Relaxed point defects in V2C (P-3m1)

Each is one defect in a periodic cell, named by the atoms that it adds and removes. Nearby atoms may have rearranged, and its site needn't be the most stable one. Unless it was free, the lattice is the bulk crystal's, which may come from another functional.

Pt in place of one V atom (C24PtV47), relaxed in r2SCAN:
72
Lattice="8.6306 4.9829 0 -8.6306 4.9829 0 28.7688 0 9.0043" pbc="T T T"
C 4.322 2.495 0.003
C -5.77 4.992 0.004
C -2.883 4.987 0.003
C 0.001 4.964 0.004
C 2.883 4.987 0.002
C 5.77 4.993 0.004
C -1.438 7.467 0.003
C 1.439 7.467 0.002
C 4.309 7.478 0.002
V 2.864 1.673 1.135
V -1.442 4.135 1.135
V 1.444 4.134 1.134
V 4.322 4.156 1.142
V 7.209 4.158 1.135
V 10.05 4.157 1.134
V 0 6.636 1.142
V 5.767 6.659 1.134
V 4.309 9.139 1.142
V 5.754 1.661 1.159
V 2.877 6.644 1.155
Pt 8.631 6.644 1.262
V 10.072 0.823 3.35
V 11.5 3.323 3.35
V 4.32 5.82 3.35
V 5.76 3.322 3.356
V 8.628 3.311 3.363
V 14.376 3.33 3.363
V 7.191 5.815 3.383
V 10.068 5.812 3.383
V 12.942 5.818 3.356
V 15.82 5.808 3.356
V 8.633 8.305 3.383
V 11.519 8.308 3.363
C 10.068 2.486 4.498
C 12.942 2.495 4.498
C 15.816 2.497 4.51
C 18.708 2.494 4.51
C 8.629 4.974 4.51
C 11.509 4.983 4.505
C 14.38 4.987 4.502
C 17.26 4.984 4.505
C 20.144 4.985 4.498
C 23.014 4.981 4.505
C 12.951 7.476 4.502
C 15.821 7.469 4.502
V 20.14 1.664 5.648
V 24.455 4.149 5.648
V 12.941 4.154 5.646
V 15.819 4.153 5.648
V 18.703 4.152 5.647
V 21.58 4.156 5.646
V 14.384 6.644 5.643
V 17.262 6.639 5.646
V 20.138 6.644 5.63
V 23.014 6.647 5.647
V 18.697 9.132 5.647
V 17.261 1.661 5.654
V 20.137 3.285 7.837
V 25.86 3.341 7.837
V 23.048 8.323 7.837
V 24.464 0.838 7.866
V 23.003 3.327 7.866
V 28.769 3.304 7.865
V 18.715 5.823 7.865
V 21.561 5.822 7.865
V 24.443 5.821 7.867
V 27.329 5.801 7.867
V 30.209 5.8 7.866
V 25.903 8.31 7.867
C 27.268 2.527 8.951
C 30.269 2.527 8.951
C 20.138 4.911 8.951
